Relaxed surfaces of InAsO4 (Cmcm)

Miller indices refer to the conventional cell with roughly a = 5.6 Å, b = 8.2 Å, c = 6.8 Å. A slab's termination, or an adsorbate's site, needn't be the most stable one. Unless it was free, the lattice is the bulk crystal's, which may come from another functional.

A (112) slab (8 As, 8 In and 32 O atoms), relaxed in r2SCAN+rVV10:
48
Lattice="4.9121 0 0 -1.4386 11.4522 0 0 0 26.2236" pbc="T T F"
O 3.671 9.022 7.804
O 1.556 10.958 8.047
O 3.276 2.857 8.331
O 4.195 5.479 8.348
As 3.011 10.358 8.658
O 0.389 0.351 8.863
In 2.232 1.217 8.989
In 3.546 7.327 9.03
As 4.093 4.028 9.243
O 0.715 3.376 9.619
O 1.609 6.888 9.703
O 2.65 9.566 10.104
O 3.342 4.471 10.683
O -0.584 7.575 11.005
O 2.492 1.559 11.101
As 1.045 7.111 11.269
O 0.191 10.506 11.428
In 1.673 3.586 11.535
In 3.434 9.369 12.02
O 1.073 5.644 12.145
As 2.395 0.271 12.263
O 1.681 8.21 12.345
O 0.034 2.81 12.574
O 2.541 11.257 12.691
O 2.669 3.882 13.533
O 1.703 0.877 13.649
O 3.529 6.929 13.879
As 4.254 3.416 13.961
O -0.775 9.495 14.079
In 1.776 5.771 14.204
In 0.063 0.101 14.689
O 0.107 4.633 14.795
As -0.747 8.028 14.955
O 4.157 2.128 15.122
O 0.882 7.564 15.219
O 1.868 10.668 15.541
O 2.56 5.574 16.12
O 3.601 8.251 16.52
O 1.022 0.311 16.605
As 1.117 11.111 16.981
In 4.417 2.47 17.235
In 1.665 7.812 17.194
O 1.348 3.336 17.36
As 2.199 4.782 17.565
O 3.373 0.83 17.893
O 1.015 9.661 17.875
O 3.654 4.181 18.177
O 1.539 6.117 18.419

A (112) slab (12 As, 12 In and 48 O atoms), relaxed in r2SCAN+rVV10 with the first 24 atoms held:
72
Lattice="4.9121 0 0 -1.4386 11.4522 0 0 0 31.7075" pbc="T T F"
O 1.706 0.79 13.57
O 2.654 3.86 13.741
O -0.777 9.445 13.846
O 3.443 6.828 13.989
As 4.266 3.385 14.095
In 0 0 14.483
In 1.737 5.726 14.483
As -0.792 8.067 14.871
O 0.031 4.624 14.977
O 4.25 2.007 15.119
O 0.819 7.592 15.224
O 1.767 10.662 15.396
O 3.443 8.556 16.312
O 0.918 0.173 16.483
O 2.399 5.758 16.588
O 1.706 3.141 16.731
As 1.09 11.15 16.836
In 0 2.039 17.225
In 1.737 7.765 17.225
As 2.383 4.38 17.613
O 3.206 0.937 17.719
O 1.075 9.773 17.861
O 3.994 3.905 17.966
O 0.031 6.975 18.138
O 3.665 9.015 7.659
O 1.547 10.995 7.982
O 3.288 2.897 8.367
O 4.188 5.505 8.406
As 3.017 10.358 8.51
O 0.395 0.343 8.777
In 2.216 1.256 8.96
In 3.52 7.373 9.025
As 4.09 4.06 9.309
O 0.709 3.409 9.695
O 1.658 6.782 9.789
O 2.683 9.473 9.927
O 3.349 4.481 10.763
O -0.55 7.543 11.006
O 2.476 1.619 11.068
O 0.197 10.549 11.241
As 1.077 7.08 11.336
In 1.674 3.649 11.632
In 3.46 9.368 11.836
As 2.384 0.274 12.144
O 1.095 5.677 12.31
O 1.707 8.283 12.297
O 2.545 11.255 12.517
O 0.033 2.882 12.657
O 1.704 4.884 19.05
O 2.665 7.962 19.19
O 0.642 2.088 19.397
O 3.503 10.934 19.41
As -0.648 7.491 19.564
In 1.75 9.85 19.872
In 0.063 4.116 20.076
As 0.66 0.685 20.371
O 0.101 8.668 20.467
O -0.739 6.146 20.639
O 2.287 0.223 20.702
O 3.3 3.284 20.945
O 2.527 9.745 21.78
O 0.078 0.983 21.918
O 1.027 4.356 22.013
As 2.559 3.705 22.398
In 3.128 0.392 22.683
In -0.479 6.509 22.748
O 1.342 7.423 22.93
As 2.193 8.859 23.198
O 2.461 2.261 23.302
O 3.361 4.868 23.34
O 3.663 8.223 23.725
O 1.545 10.202 24.049
